Relaxed structures from a DFT study of an O vacancy near the interface of SiO2 on Si(001)

They can include metastable forms and reference structures, such as a clean host or a free molecule. Learned potentials proposed many of the starting structures, and made any amorphous part.

A reaction's end (H8O86Si166), relaxed in r2SCAN:
260
Lattice="12.1738 0 0 0 12.1738 0 -0.3008 0.1299 29.8115" pbc="T T T"
O 0.977 8.324 0
O 5.977 6.067 0.095
Si 9.362 11.247 0.107
O 3.811 1.385 0.206
Si 2.468 8.953 0.407
Si 2.26 0.921 0.534
O 10.416 10.081 0.472
Si 4.49 5.549 0.637
Si 11.74 7.673 0.636
Si 7.116 10.563 0.621
Si 5.29 1.915 0.693
Si 11.909 3.906 0.728
Si 7.465 6.616 0.665
Si 9.561 3.279 0.888
O 9.882 0.298 1.013
Si 2.319 10.981 1.682
Si 3.521 7.337 1.822
Si 6.111 0.073 1.92
Si 1.113 2.429 1.944
Si 7.203 8.586 1.927
Si 10.908 9.428 1.919
Si 8.414 4.961 2.029
Si 12.105 5.862 1.985
Si 4.822 3.73 2.066
Si 9.66 1.39 2.216
Si 4.171 11.555 3.146
Si 5.326 8.004 3.239
Si 0.51 10.414 3.163
Si 2.917 3.134 3.311
Si 1.767 6.635 3.259
Si 9.038 9.087 3.327
Si 7.801 0.682 3.431
Si 11.579 1.777 3.447
Si 6.643 4.279 3.407
Si 10.246 5.548 3.383
Si 1.117 8.543 4.541
Si 3.539 1.213 4.561
Si 5.987 6.172 4.64
Si 4.744 9.796 4.628
Si 10.87 3.671 4.692
Si 2.36 4.909 4.721
Si 8.434 10.953 4.667
Si 12.116 12.104 4.723
Si 7.197 2.474 4.786
Si 9.644 7.335 4.757
Si 1.771 0.601 6.017
Si 5.323 1.826 6.02
Si 0.514 4.297 6.045
Si 4.195 5.52 6.038
Si 11.513 7.962 6.017
Si 2.92 9.148 5.973
Si 6.585 10.36 6.011
Si 10.25 11.548 6.047
Si 9.057 3.063 6.076
Si 7.792 6.727 6.059
Si 9.652 1.218 7.399
Si 1.13 2.444 7.369
Si 4.764 3.667 7.381
Si 8.416 4.891 7.412
Si 12.088 6.125 7.389
Si 3.553 7.343 7.377
Si 7.191 8.55 7.41
Si 10.865 9.745 7.418
Si 2.345 10.958 7.382
Si 5.971 12.185 7.38
Si 7.804 0.628 8.737
Si 11.478 1.844 8.742
Si 2.943 3.068 8.74
Si 10.256 5.511 8.746
Si 1.738 6.712 8.748
Si 6.587 4.259 8.758
Si 5.372 7.928 8.767
Si 9.027 9.135 8.773
Si 0.516 10.381 8.757
Si 4.157 11.564 8.752
Si 3.547 1.24 10.098
Si 7.207 2.445 10.122
Si 10.87 3.677 10.104
Si 2.35 4.884 10.115
Si 5.966 6.078 10.128
Si 9.616 7.291 10.133
Si 1.109 8.536 10.093
Si 4.767 9.754 10.119
Si 8.414 10.987 10.105
Si -0.094 12.213 10.117
Si 2.933 9.118 11.448
Si 1.727 0.649 11.48
Si 5.367 1.84 11.469
Si 9.035 3.094 11.47
Si 0.538 4.254 11.47
Si 4.15 5.477 11.519
Si 7.79 6.667 11.503
Si 11.46 7.914 11.451
Si 6.589 10.382 11.468
Si 10.24 11.614 11.459
Si 9.654 1.287 12.825
Si -0.065 6.082 12.799
Si 7.157 8.529 12.789
Si 10.815 9.752 12.769
Si 2.328 10.954 12.764
Si 5.978 12.209 12.841
Si 1.152 2.461 12.9
Si 4.775 3.635 12.877
Si 8.38 4.845 12.919
Si 3.54 7.33 12.857
Si 8.965 9.181 14.11
Si 0.491 10.327 14.076
Si 4.126 11.532 14.149
Si 7.814 0.738 14.173
Si 11.466 1.874 14.234
Si 10.296 5.511 14.153
Si 1.724 6.658 14.218
Si 5.382 7.916 14.197
Si 2.998 2.993 14.305
Si 6.514 4.272 14.325
Si 9.634 7.364 15.431
Si 8.364 11.047 15.438
Si 1.079 8.524 15.494
Si 4.783 9.747 15.545
Si -0.127 12.121 15.457
Si 3.553 1.078 15.645
Si 10.806 3.715 15.614
Si 2.498 4.897 15.627
Si 5.795 6.124 15.624
Si 7.087 2.388 15.733
Si 7.829 6.571 16.661
Si 0.635 4.126 16.82
Si 11.273 8.385 16.766
Si 2.85 9.295 16.81
Si 6.439 10.918 16.776
Si 10.272 11.339 16.759
Si 1.759 12.216 16.835
Si 8.794 3.538 16.895
Si 5.512 1.031 16.996
O 8.235 5.055 17.168
O 10.742 9.841 17.267
O 2.316 10.755 17.297
Si 4.079 5.408 17.387
H 5.053 4.305 17.681
H 0.425 5.536 17.71
O 7.81 7.611 17.934
H 10.037 12.183 17.96
O 0.812 3.11 18.067
O 11.564 7.656 18.217
O 3.087 8.402 18.172
O 6.956 10.193 18.173
O 1.282 0.615 18.29
O 9.165 3.057 18.428
O 2.746 4.987 18.43
Si 4.219 7.349 18.721
Si 11.747 6.206 18.825
Si 7.063 8.716 18.837
O 10.397 5.371 18.861
Si 1.545 2.014 19.028
O 5.55 8.217 19.068
Si 4.58 1.349 19.188
O 3.152 2.178 19.201
H 2.916 5.028 19.378
Si 9.643 4.109 19.566
O 4.319 12.026 19.81
O 5.585 2.152 20.185
O 0.41 6.188 20.171
O 7.9 8.845 20.215
O 3.751 6.865 20.256
O 8.425 4.705 20.413
O 0.786 2.005 20.456
O 10.746 3.425 20.49
H 2.153 10.978 20.63
O 6.087 5.778 20.808
O 7.995 1.484 21.042
O 10.595 0.897 21.139
H 2.434 7.878 21.067
O 8.757 11.17 21.136
Si 3.479 11.397 21.073
Si 11.537 2.218 21.189
Si 6.546 2.046 21.482
Si 7.286 4.956 21.512
Si 4.758 6.432 21.465
Si 8.166 9.724 21.544
Si 9.111 0.476 21.645
Si 0.541 6.9 21.636
O 1.667 8.044 21.635
O 4.252 10.134 21.732
O 11.31 7.583 22.027
O 6.744 3.539 22.078
O 3.354 0.385 22.202
O 5.157 7.739 22.307
O 6.777 9.87 22.344
O 4.04 5.29 22.357
O 9.243 9.047 22.52
O 5.878 1.093 22.621
O 0.842 5.666 22.632
Si 5.293 9.314 22.642
O 11.788 2.677 22.718
O 7.793 5.848 22.765
Si 4.354 1.159 23.201
O 3.938 2.716 23.162
O 9.979 4.578 23.206
Si 10.42 8.216 23.212
O 9.022 0.598 23.259
Si 3.912 4.255 23.599
Si 11.017 3.527 23.861
Si 8.962 5.653 23.866
O 9.752 7.038 24.11
Si 1.111 5.313 24.18
O 11.34 9.116 24.202
O 5.029 9.486 24.24
O 2.486 4.502 24.306
O 11.304 0.243 24.438
Si 9.86 0.954 24.587
O 4.264 0.475 24.673
O -0.07 4.346 24.735
O 5.076 4.534 24.694
O 10.128 2.537 24.771
O 1.715 12.006 24.938
O 1.174 6.683 25.015
O 4.806 7.078 25.152
O 8.386 5.112 25.265
Si 5.458 8.523 25.478
O 7.085 8.478 25.614
Si 0.235 12.163 25.579
Si 3.102 12.284 25.745
Si 11.208 9.371 25.809
O 9.08 0.45 25.886
Si 4.959 5.642 25.873
O 9.613 9.424 26.058
O -0.222 10.75 26.266
O 0.325 1.318 26.545
Si 1.143 7.381 26.473
O 2.289 8.522 26.504
O 11.887 8.138 26.628
Si 8.105 9.263 26.608
O 2.919 1.395 26.723
Si 7.754 5.079 26.747
O 3.326 11.008 26.707
O 3.688 5.256 26.773
O 6.293 5.769 26.764
O 7.481 10.748 26.794
O 4.844 8.986 26.909
O 7.449 3.558 27.183
Si 8.289 12.097 27.171
Si 3.341 9.49 27.26
Si 1.563 1.926 27.446
O 1.756 3.548 27.603
O 1.392 6.205 27.578
O 7.272 1.034 27.735
Si 2.482 5.003 27.809
O 8.748 5.873 27.755
O 8.213 8.481 28.015
Si 7.282 2.51 28.395
O 9.329 11.733 28.355
Si 8.753 7.151 28.788
O 3.02 9.405 28.846
O 1.27 1.208 28.872
H -0.163 4.276 29.131
O 5.889 2.599 29.233
H 6.028 10.475 29.189
O 8.56 2.785 29.339
O 3.158 5.149 29.275
O 10.282 7.41 29.323

A reaction's end (H8O86Si166), relaxed in r2SCAN:
260
Lattice="12.1738 0 0 0 12.1738 0 -0.3008 0.1299 29.8115" pbc="T T T"
O 0.974 8.326 0.001
O 5.976 6.077 0.095
Si 9.368 11.25 0.112
O 3.81 1.386 0.213
Si 2.469 8.948 0.405
Si 2.261 0.921 0.542
O 10.422 10.086 0.48
Si 4.488 5.555 0.631
Si 11.737 7.677 0.636
Si 7.12 10.571 0.625
Si 5.29 1.915 0.699
Si 11.911 3.911 0.729
Si 7.463 6.627 0.666
Si 9.563 3.284 0.89
O 9.886 0.304 1.015
Si 2.324 10.981 1.683
Si 3.522 7.339 1.825
Si 6.114 0.078 1.926
Si 1.116 2.436 1.947
Si 7.204 8.595 1.931
Si 10.911 9.432 1.927
Si 8.416 4.971 2.027
Si 12.106 5.868 1.985
Si 4.824 3.738 2.063
Si 9.664 1.397 2.218
Si 4.173 11.562 3.149
Si 5.326 8.014 3.241
Si 0.514 10.421 3.167
Si 2.92 3.145 3.311
Si 1.767 6.644 3.261
Si 9.04 9.099 3.331
Si 7.804 0.694 3.433
Si 11.582 1.788 3.45
Si 6.644 4.291 3.404
Si 10.247 5.56 3.384
Si 1.123 8.554 4.545
Si 3.543 1.225 4.561
Si 5.992 6.184 4.641
Si 4.748 9.807 4.632
Si 10.874 3.685 4.693
Si 2.363 4.92 4.721
Si 8.439 10.968 4.671
Si 12.121 12.116 4.725
Si 7.202 2.489 4.785
Si 9.649 7.349 4.759
Si 1.775 0.616 6.018
Si 5.328 1.842 6.02
Si 0.518 4.312 6.047
Si 4.198 5.535 6.037
Si 11.518 7.979 6.02
Si 2.925 9.162 5.978
Si 6.589 10.377 6.013
Si 9.06 3.081 6.076
Si 7.798 6.743 6.059
Si 10.254 11.568 6.051
Si 9.656 1.242 7.404
Si 1.137 2.461 7.37
Si 4.77 3.684 7.381
Si 8.425 4.911 7.412
Si 12.094 6.142 7.39
Si 3.559 7.357 7.38
Si 7.199 8.568 7.409
Si 10.873 9.766 7.42
Si 2.35 10.975 7.385
Si 5.977 12.203 7.381
Si 7.806 0.653 8.743
Si 11.485 1.869 8.746
Si 2.95 3.087 8.741
Si 10.264 5.528 8.75
Si 1.742 6.733 8.75
Si 6.593 4.284 8.754
Si 5.381 7.946 8.766
Si 9.036 9.155 8.772
Si 0.521 10.406 8.763
Si 4.161 11.588 8.752
Si -0.084 0.07 10.123
Si 3.551 1.261 10.104
Si 7.206 2.477 10.123
Si 10.888 3.701 10.114
Si 2.355 4.903 10.114
Si 5.98 6.101 10.13
Si 9.629 7.313 10.132
Si 1.111 8.557 10.095
Si 4.773 9.774 10.111
Si 8.431 11.01 10.101
Si 2.934 9.155 11.44
Si 6.599 10.41 11.449
Si 1.73 0.691 11.493
Si 5.363 1.882 11.475
Si 9.046 3.101 11.463
Si 0.555 4.282 11.489
Si 4.154 5.511 11.509
Si 7.81 6.683 11.506
Si 11.466 7.928 11.461
Si 10.255 11.634 11.465
Si 5.999 0.066 12.817
Si 9.665 1.303 12.831
Si -0.045 6.11 12.823
Si 3.522 7.36 12.839
Si 7.182 8.564 12.771
Si 10.834 9.77 12.774
Si 2.326 10.988 12.759
Si 1.157 2.497 12.934
Si 4.737 3.679 12.887
Si 8.426 4.855 12.912
Si 5.363 8.002 14.139
Si 8.983 9.198 14.112
Si 0.508 10.341 14.091
Si 4.133 11.617 14.104
Si 7.831 0.722 14.174
Si 11.461 1.898 14.25
Si 10.345 5.472 14.184
Si 6.546 4.24 14.267
Si 1.733 6.731 14.25
Si 2.967 3.107 14.374
Si 9.71 7.373 15.384
Si -0.13 12.134 15.438
Si 5.968 6.194 15.468
Si 4.798 9.845 15.484
Si 8.397 11.046 15.478
Si 3.578 1.156 15.62
Si 1.126 8.588 15.562
Si 7.1 2.38 15.711
Si 10.895 3.7 15.697
Si 2.371 5.003 15.738
Si 7.939 6.592 16.636
Si 1.76 0.175 16.773
Si 11.304 8.353 16.799
Si 2.922 9.473 16.822
Si 6.445 10.921 16.781
Si 10.32 11.313 16.792
Si 8.805 3.526 16.862
Si 5.524 1.039 17
Si 4.306 5.649 17.008
Si 0.512 4.466 17.144
O 8.195 5.037 17.08
O 10.777 9.812 17.309
O 2.336 10.915 17.31
H 4.774 4.414 17.712
O 7.908 7.645 17.883
H 10.088 12.158 17.992
O 1.223 0.87 18.145
O 11.517 7.512 18.188
O 3.348 8.713 18.21
O 6.838 10.127 18.177
O 1.155 3.465 18.3
O 9.038 3.016 18.409
O 2.005 6.676 18.489
Si 11.621 5.96 18.657
Si 4.149 7.349 18.674
H 1.563 7.487 18.782
Si 7.058 8.649 18.819
O 10.127 5.388 18.879
O 5.63 7.959 19.037
Si 1.615 2.125 19.067
Si 4.638 1.315 19.222
H 1.906 6.07 19.238
O 3.224 2.147 19.278
Si 9.556 4.038 19.562
O 4.378 11.99 19.833
O 0.135 5.953 20.146
O 5.655 2.114 20.203
O 3.777 6.787 20.211
O 7.892 8.823 20.194
O 10.765 3.336 20.338
O 0.815 1.956 20.467
O 8.387 4.501 20.539
H 2.157 10.996 20.574
O 6.099 5.686 20.816
H 2.369 7.688 21.016
O 8.03 1.495 21.112
Si 11.542 2.188 21.144
O 8.728 11.16 21.104
Si 3.484 11.362 21.06
O 10.611 0.854 21.155
O 1.478 7.949 21.288
Si 4.774 6.37 21.432
Si 6.559 2.005 21.539
Si 0.38 6.786 21.52
Si 8.14 9.713 21.517
Si 7.25 4.869 21.59
Si 9.126 0.439 21.66
O 4.2 10.058 21.704
O 11.213 7.527 22.004
O 3.357 0.322 22.217
O 6.675 3.481 22.197
O 4.035 5.252 22.34
O 5.152 7.689 22.268
O 6.737 9.853 22.297
O 9.207 9.06 22.521
O 5.875 1.018 22.636
O 0.839 5.672 22.596
Si 5.27 9.265 22.607
O 11.76 2.709 22.658
O 7.742 5.812 22.81
Si 4.352 1.11 23.211
O 3.933 2.667 23.161
O 9.967 4.603 23.191
Si 10.375 8.204 23.199
O 9.036 0.504 23.277
Si 3.905 4.215 23.579
Si 11.001 3.533 23.821
Si 8.941 5.649 23.883
Si 1.106 5.303 24.14
O 9.697 7.051 24.122
O 11.326 9.095 24.17
O 5.015 9.443 24.207
O 2.47 4.472 24.266
O 11.327 0.252 24.433
Si 9.872 0.936 24.582
O 4.269 0.445 24.693
O 10.11 2.529 24.714
O -0.081 4.342 24.698
O 5.059 4.501 24.685
O 1.724 11.991 24.948
O 1.188 6.663 24.992
O 4.808 7.051 25.134
O 8.409 5.086 25.289
Si 5.452 8.5 25.456
O 7.079 8.475 25.598
Si 0.243 12.149 25.581
Si 11.204 9.352 25.78
Si 3.106 12.267 25.762
O 9.112 0.46 25.904
Si 4.953 5.615 25.857
O 9.611 9.412 26.039
O -0.224 10.728 26.243
Si 1.141 7.361 26.449
O 2.282 8.508 26.494
O 0.328 1.298 26.556
O 11.883 8.115 26.594
Si 8.104 9.257 26.59
O 2.923 1.382 26.737
O 6.287 5.747 26.748
O 3.321 10.993 26.727
Si 7.751 5.065 26.757
O 3.681 5.238 26.759
O 7.492 10.748 26.779
O 4.837 8.966 26.886
O 7.447 3.545 27.191
Si 8.303 12.092 27.172
Si 3.338 9.467 27.255
Si 1.565 1.914 27.455
O 1.755 3.535 27.609
O 1.384 6.19 27.561
O 7.28 1.022 27.743
Si 2.479 4.995 27.801
O 8.732 5.865 27.773
O 8.21 8.477 27.999
Si 7.284 2.498 28.402
O 9.336 11.722 28.359
Si 8.747 7.156 28.788
O 3.025 9.374 28.843
O 1.269 1.202 28.882
H -0.159 4.283 29.132
O 5.891 2.588 29.237
H 6.038 10.485 29.189
O 8.561 2.782 29.347
O 3.157 5.159 29.266
O 10.277 7.418 29.323

A reaction's end (H8O86Si166), relaxed in r2SCAN:
260
Lattice="12.1738 0 0 0 12.1738 0 -0.3008 0.1299 29.8115" pbc="T T T"
O 0.973 8.335 0
O 5.975 6.075 0.101
Si 9.371 11.259 0.101
O 3.816 1.394 0.211
Si 2.468 8.958 0.399
Si 2.265 0.93 0.535
O 10.426 10.095 0.47
Si 4.488 5.557 0.642
Si 11.737 7.685 0.633
Si 7.124 10.575 0.619
Si 5.295 1.924 0.697
Si 11.915 3.917 0.726
Si 7.465 6.623 0.665
Si 9.567 3.289 0.888
O 9.888 0.309 1.012
Si 2.328 10.989 1.679
Si 3.525 7.349 1.821
Si 6.12 0.083 1.922
Si 1.121 2.442 1.944
Si 7.209 8.598 1.923
Si 10.913 9.442 1.918
Si 8.419 4.971 2.029
Si 12.109 5.875 1.981
Si 4.829 3.74 2.07
Si 9.668 1.401 2.215
Si 4.178 11.568 3.145
Si 5.331 8.021 3.236
Si 0.519 10.427 3.161
Si 2.923 3.147 3.312
Si 1.77 6.65 3.257
Si 9.044 9.105 3.323
Si 7.809 0.699 3.43
Si 11.587 1.792 3.446
Si 6.649 4.293 3.408
Si 10.252 5.563 3.381
Si 1.127 8.559 4.54
Si 3.548 1.228 4.561
Si 5.995 6.19 4.638
Si 4.754 9.813 4.628
Si 10.879 3.688 4.689
Si 2.367 4.926 4.719
Si 8.444 10.972 4.666
Si -0.046 12.119 4.721
Si 7.207 2.491 4.786
Si 9.654 7.355 4.751
Si 1.78 0.618 6.017
Si 5.333 1.845 6.02
Si 0.522 4.316 6.044
Si 4.202 5.541 6.035
Si 11.522 7.981 6.014
Si 2.931 9.167 5.972
Si 6.596 10.382 6.009
Si 10.261 11.569 6.045
Si 9.065 3.085 6.074
Si 7.803 6.751 6.053
Si 5.985 0.032 7.38
Si 9.665 1.243 7.397
Si 1.141 2.464 7.367
Si 4.774 3.69 7.378
Si 8.43 4.918 7.405
Si 12.097 6.146 7.387
Si 3.565 7.364 7.377
Si 7.206 8.574 7.406
Si 10.878 9.766 7.414
Si 2.356 10.976 7.383
Si 7.82 0.652 8.737
Si 11.488 1.872 8.743
Si 2.954 3.09 8.738
Si 6.599 4.293 8.748
Si 10.267 5.533 8.747
Si 1.746 6.739 8.745
Si 4.17 11.586 8.75
Si 5.388 7.954 8.762
Si 9.043 9.157 8.771
Si 0.525 10.404 8.757
Si -0.087 0.065 10.113
Si 3.559 1.261 10.095
Si 7.223 2.483 10.104
Si 10.89 3.706 10.111
Si 2.362 4.911 10.107
Si 5.988 6.112 10.127
Si 9.635 7.316 10.134
Si 1.116 8.559 10.095
Si 4.781 9.776 10.116
Si 8.437 11.009 10.103
Si 5.388 1.879 11.447
Si 2.94 9.154 11.442
Si 1.729 0.679 11.472
Si 9.049 3.109 11.464
Si 0.559 4.296 11.479
Si 4.161 5.52 11.502
Si 7.816 6.693 11.51
Si 11.47 7.937 11.464
Si 6.609 10.407 11.457
Si 10.259 11.629 11.469
Si 6.007 0.075 12.807
Si 9.653 1.301 12.826
Si 4.782 3.679 12.846
Si -0.034 6.122 12.827
Si 3.53 7.361 12.847
Si 7.189 8.564 12.79
Si 10.834 9.769 12.791
Si 2.318 10.986 12.756
Si 1.166 2.495 12.892
Si 8.43 4.865 12.918
Si 8.985 9.204 14.143
Si 0.515 10.322 14.107
Si 4.134 11.623 14.077
Si 7.826 0.719 14.189
Si 11.47 1.901 14.209
Si 10.346 5.517 14.187
Si 5.368 7.996 14.154
Si 3.011 3.068 14.286
Si 6.552 4.255 14.277
Si 1.737 6.737 14.267
Si 9.702 7.388 15.446
Si -0.136 12.149 15.41
Si 5.953 6.19 15.5
Si 4.782 9.859 15.453
Si 8.371 11.046 15.513
Si 3.59 1.164 15.591
Si 2.512 4.957 15.641
Si 1.147 8.587 15.618
Si 7.095 2.385 15.719
Si 10.861 3.7 15.652
Si 1.749 0.222 16.737
Si 7.915 6.594 16.682
Si 11.303 8.414 16.837
Si 2.942 9.525 16.848
Si 6.401 10.892 16.802
Si 10.31 11.372 16.781
Si 8.799 3.528 16.883
Si 0.674 4.234 16.891
Si 5.515 1.04 17.001
O 8.223 5.043 17.131
Si 4.305 5.617 17.051
O 10.787 9.883 17.31
O 2.327 10.975 17.275
H 0.332 5.651 17.588
H 4.808 4.342 17.66
O 7.859 7.632 17.933
H 10.095 12.238 17.97
O 1.204 0.92 18.107
O 3.451 8.882 18.239
O 6.688 10.05 18.185
O 1.053 3.481 18.285
O 11.481 7.659 18.301
O 9.09 3.017 18.418
O 2.118 6.894 18.41
O 10.379 5.272 18.745
Si 3.833 7.303 18.688
H 1.625 7.669 18.709
Si 11.692 6.172 18.828
Si 6.869 8.559 18.84
O 5.491 7.779 18.966
Si 1.591 2.149 19.061
Si 4.612 1.35 19.211
O 3.199 2.2 19.245
Si 9.627 4.06 19.542
O 4.336 12.029 19.812
O 5.638 2.138 20.192
O 0.189 6.022 20.246
O 7.696 8.791 20.226
O 3.708 6.786 20.298
O 10.733 3.343 20.431
O 8.461 4.698 20.424
O 0.797 1.976 20.456
H 2.158 10.995 20.612
O 6.093 5.691 20.813
O 8.025 1.425 21.04
O 10.616 0.825 21.133
H 2.429 7.614 21.06
O 8.748 11.1 21.077
Si 3.491 11.382 21.064
Si 11.533 2.167 21.172
Si 4.779 6.397 21.442
Si 6.589 2.008 21.497
Si 7.308 4.92 21.523
O 1.611 7.931 21.494
Si 8.1 9.678 21.511
Si 9.126 0.39 21.622
Si 0.479 6.807 21.646
O 4.247 10.103 21.705
O 6.82 3.488 22.104
O 11.293 7.543 22.08
O 3.375 0.361 22.205
O 5.209 7.721 22.26
O 4.088 5.293 22.416
O 6.764 9.901 22.387
O 9.199 8.982 22.454
O 5.899 1.062 22.627
Si 5.288 9.29 22.625
O 11.762 2.657 22.692
O 0.838 5.606 22.659
O 7.798 5.828 22.771
O 9.035 0.485 23.24
Si 4.374 1.14 23.203
O 3.967 2.699 23.162
O 10.008 4.606 23.219
Si 10.374 8.209 23.215
Si 3.935 4.235 23.621
Si 11.007 3.503 23.848
Si 8.96 5.652 23.88
O 9.71 7.054 24.147
Si 1.115 5.253 24.202
O 11.278 9.145 24.19
O 4.988 9.447 24.221
O 2.501 4.463 24.329
O 11.31 0.244 24.439
Si 9.847 0.915 24.562
O 4.271 0.461 24.679
O 10.074 2.509 24.71
O -0.059 4.267 24.747
O 5.082 4.484 24.746
O 1.715 12.005 24.94
O 1.157 6.629 25.033
O 4.819 7.045 25.141
O 8.387 5.095 25.274
Si 5.444 8.502 25.461
O 7.072 8.486 25.604
Si 0.236 12.16 25.583
Si 3.103 12.277 25.745
Si 11.187 9.375 25.803
O 9.069 0.431 25.872
Si 4.965 5.624 25.891
O 9.598 9.434 26.084
O -0.226 10.745 26.264
Si 1.126 7.364 26.471
O 2.271 8.51 26.494
O 0.325 1.314 26.551
O 11.872 8.13 26.604
Si 8.085 9.262 26.61
O 2.922 1.388 26.727
O 3.318 10.996 26.705
Si 7.757 5.075 26.754
O 3.687 5.274 26.797
O 6.298 5.767 26.785
O 7.463 10.747 26.812
O 4.827 8.963 26.892
O 7.454 3.555 27.189
Si 3.329 9.475 27.246
Si 8.286 12.093 27.168
Si 1.567 1.925 27.445
O 1.76 3.547 27.606
O 1.379 6.206 27.598
O 7.276 1.034 27.74
Si 2.476 5.008 27.821
O 8.755 5.868 27.762
O 8.188 8.47 28.014
O 9.333 11.74 28.349
Si 7.287 2.509 28.398
Si 8.749 7.151 28.786
O 3.015 9.394 28.835
O 1.275 1.213 28.875
H -0.157 4.287 29.129
O 5.895 2.603 29.238
H 6.033 10.491 29.189
O 8.564 2.787 29.345
O 3.146 5.151 29.293
O 10.276 7.424 29.323
